Relaxed structures from a DFT study of one Mo atom on free-standing graphene with a Stone-Wales defect

They can include metastable forms and reference structures, such as a clean host or a free molecule. Learned potentials proposed many of the starting structures, and made any amorphous part.

A slab (C72Mo), relaxed in r2SCAN+rVV10:
73
Lattice="14.7285 0 0 -7.3642 12.7552 0 0 0 14" pbc="T T F"
C 6.636 10.079 5.796
C 5.408 10.787 5.796
C 5.468 8.039 5.949
C 6.7 8.706 5.87
C 4.225 8.756 5.949
C 4.187 10.156 5.87
C 7.726 10.929 6.024
C 5.599 12.156 6.024
C 7.957 8.087 6.06
C 3.022 10.936 6.06
C 7.063 12.236 6.134
C 11.787 0.26 6.229
C 5.514 6.666 6.194
C 7.993 6.677 6.199
C 3.013 8.109 6.194
C 9.132 8.884 6.191
C -5.671 10.34 6.229
C 1.784 10.262 6.199
C 3.126 12.352 6.191
C 9.252 0.318 6.345
C 6.766 5.976 6.264
C 9.229 5.983 6.339
C -4.353 8.173 6.345
C 1.79 8.849 6.264
C 0.564 10.985 6.339
C 9.284 1.729 6.428
C 6.794 4.576 6.448
C 9.263 4.561 6.422
C 4.297 6.014 6.436
C 3.058 6.729 6.436
C 10.426 6.731 6.392
C 0.563 8.173 6.448
C -3.147 8.907 6.428
C -0.684 10.304 6.422
C 0.614 12.396 6.392
C 6.744 0.355 6.529
C 11.806 1.686 6.464
C 8.042 2.447 6.494
C 10.547 2.411 6.463
C 10.505 3.846 6.496
C 8.031 3.863 6.455
C -3.067 6.019 6.529
C -1.904 8.19 6.494
C -0.673 8.888 6.455
C -3.188 10.341 6.463
C -1.924 11.023 6.496
C -4.445 11.069 6.464
C 6.794 1.766 6.577
C 5.567 3.899 6.628
C 11.712 4.578 6.58
C -1.87 6.768 6.577
C 0.591 6.772 6.628
C -1.894 12.433 6.58
C 4.233 0.4 6.738
C 13.039 2.412 6.712
C 5.574 2.489 6.707
C -1.772 3.867 6.738
C 4.341 4.636 6.686
C -0.634 6.073 6.707
C 1.842 6.079 6.686
C -4.433 12.5 6.712
C 0.291 0.508 6.862
C 1.77 0.595 6.934
C -0.372 1.832 6.934
C 4.335 1.815 6.854
C 3.13 3.99 6.937
C -0.598 4.663 6.854
C 1.888 4.707 6.937
C 3.168 2.591 7.036
C 0.658 4.041 7.036
C 1.949 1.955 7.129
C 0.716 2.667 7.129
Mo 6.792 11.766 8.204

A slab (C72Mo, net moment 2 μB), relaxed in r2SCAN+rVV10:
73
Lattice="14.7285 0 0 -7.3642 12.7552 0 0 0 14" pbc="T T F"
C 6.625 10.109 5.793
C 5.398 10.817 5.793
C 5.457 8.067 5.932
C 6.689 8.735 5.861
C 4.214 8.785 5.932
C 4.177 10.186 5.861
C 7.715 10.958 6.025
C 5.589 12.185 6.025
C 7.946 8.115 6.052
C 3.011 10.964 6.051
C 7.052 12.264 6.138
C 11.776 0.288 6.229
C 6.755 6.004 6.247
C 5.503 6.694 6.174
C 7.982 6.706 6.188
C 3.002 8.137 6.174
C 1.779 8.877 6.247
C 9.12 8.913 6.188
C 1.773 10.29 6.187
C -5.682 10.368 6.229
C 3.115 12.38 6.188
C 9.241 0.346 6.34
C 9.217 6.011 6.33
C -4.365 8.202 6.34
C 0.553 11.013 6.33
C 9.273 1.758 6.424
C 8.02 3.891 6.444
C 6.783 4.604 6.432
C 9.252 4.59 6.414
C 4.285 6.042 6.413
C 3.046 6.757 6.413
C 10.414 6.76 6.386
C 0.552 8.201 6.432
C -3.158 8.935 6.424
C -0.684 8.916 6.444
C -0.695 10.333 6.414
C 0.603 12.424 6.386
C 6.733 0.383 6.523
C 11.794 1.714 6.465
C 10.536 2.44 6.461
C 8.031 2.476 6.486
C 10.494 3.875 6.491
C -3.079 6.048 6.523
C -1.915 8.218 6.486
C -3.199 10.37 6.46
C -4.457 11.097 6.464
C -1.935 11.051 6.491
C 6.783 1.794 6.569
C 5.555 3.927 6.611
C 11.701 4.607 6.576
C -1.881 6.796 6.569
C 0.58 6.8 6.611
C -1.905 12.462 6.576
C 4.222 0.429 6.734
C 13.028 2.44 6.712
C 5.563 2.517 6.695
C -1.784 3.896 6.734
C 4.329 4.664 6.665
C -0.645 6.101 6.695
C 1.831 6.106 6.665
C -4.444 12.528 6.712
C 4.324 1.843 6.844
C -0.609 4.691 6.844
C 0.279 0.534 6.87
C 1.76 0.623 6.937
C -0.384 1.861 6.937
C 3.119 4.018 6.918
C 1.877 4.735 6.918
C 3.157 2.62 7.023
C 0.647 4.069 7.023
C 1.938 1.984 7.123
C 0.705 2.696 7.123
Mo 6.78 11.792 8.207

A slab (C72Mo, net moment 2 μB), relaxed in r2SCAN+rVV10:
73
Lattice="14.7285 0 0 -7.3642 12.7552 0 0 0 14" pbc="T T F"
C 0.978 0.16 5.912
C 7.697 11.804 5.909
C 1.914 0.575 6.948
C 7.817 10.802 6.965
C -5.594 10.262 7.302
C -4.371 11.026 7.324
C -4.319 12.465 7.284
C 1.875 1.885 7.503
C 6.669 10.187 7.54
C -3.132 10.311 7.522
C 11.677 0.341 7.631
C 4.27 0.388 7.551
C -0.576 1.793 7.608
C 11.67 1.765 7.632
C 0.614 2.546 7.646
C 12.908 2.47 7.618
C -3.115 8.889 7.621
C 9.162 8.864 7.58
C -1.892 11.008 7.615
C -1.872 12.425 7.637
C 5.521 12.358 7.627
C 6.729 0.369 7.731
C 9.197 0.358 7.731
C 4.294 1.804 7.717
C 9.205 1.774 7.739
C 10.441 2.475 7.703
C -1.843 3.9 7.697
C 10.43 3.896 7.738
C 11.653 4.61 7.723
C -3.089 6.035 7.745
C 10.409 6.743 7.744
C -4.333 8.164 7.655
C -1.884 8.179 7.728
C -0.661 10.297 7.73
C 5.467 10.95 7.682
C 0.593 12.413 7.748
C 3.064 12.401 7.717
C 6.745 1.784 7.793
C 3.082 2.533 7.791
C 5.519 2.495 7.842
C 7.976 2.484 7.806
C 0.601 3.948 7.833
C -0.633 4.633 7.801
C 9.201 4.605 7.812
C 9.192 6.022 7.81
C -0.644 6.052 7.842
C -1.873 6.759 7.771
C 7.949 8.134 7.756
C 6.712 8.819 7.836
C -0.655 8.882 7.781
C 0.574 10.997 7.78
C 3.035 10.987 7.832
C 7.973 3.9 7.864
C 7.963 6.728 7.872
C 0.581 6.756 7.925
C 0.573 8.172 7.896
C 1.803 8.874 7.941
C 1.8 10.287 7.865
C 4.245 10.261 7.876
C 3.061 3.93 7.982
C 5.515 3.908 7.973
C 1.826 4.64 7.96
C 4.287 4.623 8.044
C 6.745 4.608 7.964
C 1.814 6.05 8.005
C 6.738 6.024 7.993
C 5.491 8.139 8.023
C 3.031 8.159 8.026
C 4.259 8.855 7.999
Mo -7.195 12.651 7.984
C 4.275 6.035 8.091
C 3.042 6.746 8.066
C 5.504 6.73 8.067

A slab (C72Mo, net moment 2 μB), relaxed in r2SCAN+rVV10:
73
Lattice="14.7285 0 0 -7.3642 12.7552 0 0 0 14" pbc="T T F"
C 7.282 12.275 5.504
C 7.752 11.347 6.25
Mo 0.126 0.369 7.371
C 7.93 10.909 7.588
C 6.692 10.224 8.008
C -5.518 10.288 8.009
C 5.595 12.406 8.017
C 5.516 10.976 8.107
C 11.724 0.369 8.207
C 7.968 8.154 8.189
C 6.722 8.845 8.182
C 9.198 8.884 8.165
C -4.323 11.002 8.194
C 9.228 0.376 8.347
C 11.665 1.795 8.309
C 7.971 6.754 8.31
C -4.306 8.182 8.307
C 5.502 8.152 8.335
C -3.081 8.891 8.336
C -3.085 10.303 8.31
C 4.288 10.286 8.279
C 3.072 11.006 8.321
C -4.322 12.432 8.334
C 3.104 12.426 8.292
C 1.841 0.395 8.406
C 4.281 0.379 8.404
C 6.751 0.378 8.394
C 4.289 1.798 8.446
C 6.749 1.796 8.409
C 9.211 1.793 8.356
C -0.651 1.87 8.398
C 0.595 2.538 8.437
C 5.521 2.503 8.441
C 7.979 2.502 8.391
C 10.438 2.499 8.357
C 12.867 2.538 8.42
C 5.519 3.92 8.448
C 7.975 3.918 8.396
C 10.43 3.924 8.405
C 6.746 4.627 8.413
C 9.204 4.629 8.391
C 11.645 4.65 8.444
C 6.741 6.041 8.378
C 9.203 6.046 8.358
C -3.08 6.063 8.427
C 5.512 6.743 8.405
C -1.852 6.771 8.448
C 10.421 6.765 8.369
C -1.85 8.186 8.411
C 3.057 8.174 8.433
C -0.624 8.892 8.428
C 1.835 8.888 8.434
C 4.285 8.874 8.355
C -0.623 10.309 8.405
C 1.841 10.306 8.39
C -1.854 11.012 8.375
C 0.611 11.014 8.396
C -1.847 12.429 8.386
C 0.624 12.427 8.379
C 1.847 1.809 8.461
C 3.069 2.52 8.453
C 3.064 3.933 8.473
C -1.858 3.952 8.48
C 0.607 3.954 8.457
C 1.837 4.647 8.485
C 4.291 4.632 8.471
C -0.626 4.653 8.484
C 4.286 6.044 8.462
C -0.625 6.067 8.482
C 1.833 6.061 8.497
C 0.604 6.771 8.485
C 3.06 6.76 8.475
C 0.605 8.184 8.458

A slab (C72Mo), relaxed in r2SCAN+rVV10:
73
Lattice="14.7285 0 0 -7.3642 12.7552 0 0 0 14" pbc="T T F"
Mo 13.76 0.576 5.795
C 7.695 11.779 5.955
C 0.948 0.179 6.182
C 7.868 10.698 6.838
C 1.987 0.57 7.007
C 5.403 12.289 7.133
C -0.576 1.95 7.151
C -5.574 10.221 7.233
C -4.34 11.009 7.285
C -4.279 12.46 7.298
C 11.623 0.327 7.419
C 12.892 2.54 7.427
C 6.68 10.144 7.357
C 5.463 10.906 7.415
C 11.662 1.775 7.458
C 1.9 1.893 7.479
C 0.64 2.574 7.508
C 9.173 8.851 7.627
C -3.123 10.307 7.574
C 4.286 0.379 7.662
C 10.435 2.481 7.674
C -1.856 3.938 7.7
C -3.106 8.885 7.714
C -1.882 11.004 7.716
C 3.035 12.397 7.676
C 9.184 0.36 7.779
C 4.294 1.795 7.85
C 9.201 1.777 7.779
C 10.426 3.899 7.785
C -0.631 4.641 7.85
C 11.644 4.628 7.795
C 7.956 8.13 7.803
C -4.324 8.162 7.754
C 6.713 8.81 7.787
C -0.654 10.294 7.846
C 4.262 10.254 7.78
C 3.039 10.984 7.805
C -1.862 12.417 7.759
C 6.732 0.366 7.862
C 6.745 1.78 7.931
C 3.082 2.536 7.864
C 7.976 2.484 7.912
C 0.609 3.943 7.854
C 9.199 4.605 7.912
C -3.09 6.044 7.868
C 9.193 6.023 7.926
C 10.411 6.747 7.865
C -1.87 6.761 7.901
C -1.879 8.179 7.853
C -0.648 8.881 7.904
C 1.81 10.286 7.928
C 0.581 10.996 7.882
C 0.591 12.411 7.852
C 5.518 2.49 7.993
C 7.972 3.899 7.976
C -0.64 6.053 7.961
C 7.965 6.727 7.969
C 5.494 8.136 8.022
C 0.58 8.173 8.021
C 1.81 8.874 8.032
C 4.267 8.852 7.993
C 3.062 3.931 8.079
C 5.515 3.904 8.111
C 1.828 4.637 8.058
C 6.745 4.608 8.09
C 1.816 6.048 8.133
C 6.74 6.023 8.095
C 5.507 6.731 8.148
C 0.586 6.757 8.056
C 3.04 8.161 8.101
C 4.288 4.622 8.173
C 4.278 6.036 8.205
C 3.047 6.747 8.181

A slab (C72Mo), relaxed in r2SCAN+rVV10:
73
Lattice="14.7285 0 0 -7.3642 12.7552 0 0 0 14" pbc="T T F"
C 1.933 1.961 5.799
C 0.706 2.67 5.799
C 3.154 2.592 5.875
C 0.642 4.043 5.875
C 1.742 0.592 6.024
C -0.385 1.819 6.024
C 3.116 3.993 5.955
C 1.873 4.71 5.955
C 0.278 0.512 6.132
C 4.319 1.813 6.063
C -0.616 4.662 6.063
C 4.215 0.396 6.194
C 13.012 2.409 6.229
C 5.557 2.486 6.203
C -1.79 3.864 6.193
C 4.328 4.639 6.201
C -0.651 6.071 6.203
C 1.827 6.082 6.201
C -4.446 12.488 6.23
C 6.777 1.763 6.342
C 5.551 3.899 6.27
C 11.694 4.575 6.346
C -1.888 6.765 6.342
C 0.575 6.772 6.27
C -1.911 12.43 6.347
C 6.727 0.352 6.394
C 8.025 2.444 6.425
C 10.488 3.842 6.43
C -3.085 6.017 6.394
C 4.283 6.018 6.444
C 3.044 6.734 6.444
C -1.922 8.187 6.425
C -1.943 11.019 6.43
C 9.265 1.726 6.498
C 11.786 1.68 6.465
C 10.529 2.407 6.464
C 8.014 3.861 6.459
C 6.778 4.575 6.453
C 9.245 4.558 6.497
C 10.409 6.729 6.532
C 0.547 8.172 6.454
C -3.164 8.902 6.498
C -0.69 8.886 6.459
C -3.206 10.337 6.465
C -0.701 10.301 6.497
C -4.465 11.062 6.465
C 0.597 12.394 6.532
C 9.235 0.315 6.582
C 6.75 5.976 6.633
C 9.211 5.98 6.58
C -4.371 8.17 6.582
C 1.774 8.849 6.633
C 0.547 10.982 6.581
C 11.774 0.248 6.712
C 5.499 6.669 6.693
C 7.975 6.675 6.711
C 3 8.112 6.693
C 9.113 8.881 6.74
C -5.699 10.336 6.712
C 1.767 10.26 6.711
C 3.108 12.348 6.74
C 5.453 8.041 6.943
C 7.939 8.086 6.857
C 4.211 8.758 6.943
C 3.006 10.933 6.857
C 7.713 10.916 6.934
C 5.571 12.153 6.934
C 7.05 12.241 6.861
C 6.684 8.708 7.04
C 4.173 10.157 7.04
C 6.625 10.081 7.131
C 5.392 10.793 7.131
Mo 0.55 0.985 8.201

A slab (C72Mo), relaxed in r2SCAN+rVV10:
73
Lattice="14.7285 0 0 -7.3642 12.7552 0 0 0 14" pbc="T T F"
C 6.734 1.774 5.899
C 5.53 2.499 5.907
C 7.953 2.489 5.946
C 5.521 3.922 5.883
C 6.745 4.631 5.935
C 9.132 0.343 5.999
C 6.704 0.35 5.969
C 9.156 1.768 6.043
C 7.966 3.912 6.005
C 4.297 4.647 5.952
C 6.738 6.047 6.026
C 4.278 6.053 5.952
C 3.031 6.732 6.035
C 5.504 6.754 5.976
C 3.016 8.143 6.01
C 4.245 8.851 6.014
C 1.768 10.251 6.006
C 0.543 10.965 6.037
C 2.996 10.962 6.005
C 0.55 12.385 5.968
C 4.331 1.794 6.113
C 5.487 8.159 6.059
C 1.777 8.837 6.063
C 4.233 10.261 6.065
C 2.968 12.374 6.067
C 3.097 3.96 6.18
C 9.185 4.614 6.196
C 1.812 6.022 6.232
C 7.955 6.75 6.226
C 0.557 8.127 6.223
C -0.682 10.261 6.195
C -1.878 12.399 6.152
C 11.544 0.313 6.269
C 4.297 0.378 6.3
C 10.359 2.476 6.255
C 3.18 2.57 6.311
C 10.402 3.889 6.331
C 9.179 6.03 6.3
C 0.575 6.712 6.349
C -0.668 8.843 6.3
C 6.699 8.853 6.306
C -1.902 10.983 6.3
C 5.445 10.955 6.348
C 11.559 1.755 6.434
C 1.849 4.621 6.405
C 7.939 8.16 6.401
C 11.642 4.572 6.52
C -3.098 6.002 6.514
C -0.637 5.985 6.548
C -1.871 6.709 6.519
C 10.399 6.731 6.457
C -1.888 8.137 6.451
C -4.344 8.16 6.547
C -3.117 8.863 6.533
C -3.134 10.294 6.539
C 5.362 12.345 6.473
C 9.148 8.885 6.611
C 6.657 10.225 6.589
C -1.859 3.833 6.743
C 12.746 2.41 6.836
C -0.608 4.565 6.777
C -4.349 11.021 6.786
C -4.25 12.466 6.758
C 2.126 1.95 6.912
C 0.68 3.92 6.861
C -5.608 10.305 6.881
C 7.795 10.895 7.119
C 2.121 0.589 7.182
C 0.935 2.604 7.346
C 7.464 12.072 7.849
C 0.932 0.398 7.928
Mo 13.179 0.78 7.987
C 0.24 1.659 8.117

A slab (C72Mo, net moment 2 μB), relaxed in r2SCAN+rVV10:
73
Lattice="14.7285 0 0 -7.3642 12.7552 0 0 0 14" pbc="T T F"
Mo 6.806 11.787 5.796
C 1.959 1.983 6.876
C 0.726 2.695 6.875
C 3.178 2.619 6.973
C 0.667 4.069 6.971
C 0.3 0.534 7.132
C 1.78 0.623 7.065
C -0.363 1.86 7.064
C 3.139 4.018 7.074
C 1.898 4.735 7.073
C 4.344 1.843 7.153
C -0.588 4.69 7.15
C 4.242 0.428 7.265
C 13.049 2.439 7.285
C 5.584 2.516 7.3
C -1.763 3.895 7.262
C 4.35 4.664 7.325
C -0.625 6.101 7.298
C 1.852 6.106 7.325
C -4.424 12.528 7.288
C 6.803 1.794 7.427
C 5.576 3.927 7.381
C 11.721 4.606 7.419
C -1.86 6.796 7.425
C 0.6 6.799 7.38
C -1.884 12.461 7.422
C 6.754 0.382 7.474
C 11.815 1.713 7.533
C 10.557 2.439 7.535
C 8.052 2.475 7.509
C 8.04 3.89 7.549
C 10.515 3.874 7.504
C -3.058 6.047 7.472
C -1.895 8.218 7.509
C -0.663 8.915 7.55
C -3.178 10.369 7.537
C -4.436 11.096 7.535
C -1.915 11.05 7.506
C 9.294 1.757 7.572
C 6.804 4.603 7.559
C 9.273 4.589 7.58
C 4.306 6.042 7.574
C 3.067 6.757 7.574
C 10.435 6.759 7.609
C 0.573 8.201 7.559
C -3.138 8.934 7.573
C -0.674 10.332 7.581
C 0.623 12.424 7.611
C 9.262 0.346 7.656
C 6.776 6.004 7.743
C 9.238 6.01 7.664
C -4.344 8.201 7.656
C 1.799 8.877 7.743
C 0.574 11.013 7.665
C 11.797 0.288 7.769
C 5.523 6.693 7.814
C 8.002 6.705 7.805
C 3.023 8.137 7.814
C 9.141 8.912 7.809
C 1.793 10.29 7.805
C -5.661 10.367 7.77
C 3.136 12.38 7.808
C 7.967 8.115 7.942
C 3.032 10.964 7.942
C 7.072 12.264 7.865
C 7.735 10.957 7.975
C 5.609 12.185 7.974
C 5.477 8.067 8.057
C 6.709 8.734 8.132
C 4.235 8.784 8.057
C 4.197 10.185 8.132
C 6.645 10.107 8.204
C 5.418 10.816 8.203

A slab (C72Mo, net moment 2 μB), relaxed in r2SCAN+rVV10:
73
Lattice="14.7285 0 0 -7.3642 12.7552 0 0 0 14" pbc="T T F"
Mo 0.567 0.971 5.797
C 6.628 10.083 6.88
C 5.395 10.795 6.88
C 6.687 8.71 6.975
C 4.177 10.16 6.976
C 5.457 8.044 7.077
C 4.215 8.761 7.077
C 7.717 10.918 7.073
C 5.574 12.156 7.071
C 7.053 12.243 7.143
C 7.943 8.088 7.156
C 3.01 10.936 7.157
C 11.778 0.252 7.292
C 5.503 6.673 7.329
C 7.979 6.678 7.302
C 3.005 8.116 7.331
C 9.117 8.884 7.27
C -5.694 10.339 7.295
C 1.771 10.263 7.306
C 3.112 12.351 7.269
C 9.239 0.318 7.427
C 6.754 5.98 7.384
C 9.215 5.983 7.429
C -4.367 8.173 7.427
C 1.779 8.853 7.387
C 0.551 10.985 7.434
C 9.269 1.729 7.509
C 11.791 1.683 7.538
C 10.533 2.41 7.54
C 9.249 4.561 7.511
C 10.413 6.732 7.477
C -3.16 8.905 7.513
C -3.202 10.34 7.545
C -0.697 10.304 7.517
C -4.46 11.065 7.542
C 0.601 12.397 7.479
C 6.731 0.356 7.616
C 8.029 2.447 7.584
C 10.492 3.845 7.575
C 8.018 3.864 7.552
C 6.782 4.578 7.562
C -3.08 6.02 7.614
C 4.287 6.022 7.58
C 3.049 6.738 7.58
C -1.918 8.19 7.587
C 0.551 8.176 7.566
C -0.686 8.889 7.557
C -1.939 11.022 7.581
C 6.781 1.766 7.669
C 5.555 3.902 7.747
C 11.698 4.578 7.659
C -1.884 6.769 7.669
C 0.579 6.776 7.748
C -1.907 12.433 7.663
C 4.219 0.4 7.814
C 13.016 2.412 7.772
C 5.561 2.49 7.809
C -1.786 3.867 7.81
C 4.332 4.642 7.82
C -0.648 6.074 7.809
C 1.831 6.086 7.82
C -4.442 12.491 7.775
C 0.282 0.516 7.869
C 4.323 1.816 7.946
C -0.612 4.665 7.944
C 1.745 0.595 7.976
C -0.381 1.823 7.976
C 3.158 2.595 8.134
C 0.645 4.046 8.133
C 3.12 3.995 8.062
C 1.877 4.713 8.062
C 1.936 1.964 8.203
C 0.709 2.673 8.202

A slab (C72), relaxed in r2SCAN+rVV10:
72
Lattice="14.7285 0 0 -7.3642 12.7552 0 0 0 14" pbc="T T F"
C 7.611 12.002 5.874
C -6.536 12.314 7.005
C 1.904 0.353 7.532
C 8.035 10.925 7.484
C -5.48 10.24 7.67
C 6.785 10.353 7.73
C -4.26 10.967 7.702
C -4.263 12.396 7.71
C 1.796 1.718 7.763
C 4.299 0.357 7.9
C 4.262 1.774 7.93
C 0.483 2.329 7.872
C 3.021 2.463 7.895
C 0.54 3.809 7.944
C 3.027 3.885 7.944
C 1.785 4.564 7.943
C 5.521 8.204 7.932
C 7.965 8.185 7.905
C 4.312 8.941 7.94
C 6.749 8.918 7.872
C 9.218 8.854 7.877
C -3.052 10.272 7.876
C 5.597 11.187 7.871
C 6.739 0.371 8.047
C -0.799 1.634 7.951
C 5.485 2.498 8.002
C 5.484 3.915 8.005
C -0.646 4.576 8.011
C 4.253 4.616 7.974
C 6.712 4.635 8.03
C -0.625 6.011 8.023
C 1.815 6.005 7.969
C 4.27 6.046 7.968
C 6.722 6.059 7.996
C 9.177 6.054 8.041
C -1.847 6.728 8.041
C 0.599 6.727 7.998
C 10.422 6.74 8.038
C 3.051 6.751 7.964
C 5.5 6.775 7.966
C 7.951 6.766 7.987
C -1.836 8.147 8.013
C -4.289 8.15 7.969
C 0.616 8.156 8.011
C 3.08 8.195 7.969
C -3.06 8.854 7.955
C -0.607 8.862 8.015
C 1.845 8.887 8.003
C -0.604 10.285 8.019
C 1.854 10.304 8.035
C 4.346 10.396 7.95
C -1.829 10.99 7.962
C 3.087 11.04 8.028
C -1.84 12.407 7.979
C 5.555 12.642 7.972
C 9.185 0.39 8.1
C 11.639 0.43 8.076
C 6.713 1.792 8.052
C 9.151 1.803 8.118
C 11.565 1.834 8.107
C 7.93 2.509 8.091
C 10.368 2.525 8.126
C 12.818 2.473 8.052
C -1.88 3.892 8.056
C 7.934 3.93 8.074
C 10.385 3.939 8.109
C 9.164 4.643 8.084
C 11.626 4.616 8.086
C -3.084 6.03 8.063
C 0.62 11.003 8.052
C 0.603 12.423 8.073
C 3.06 12.449 8.078
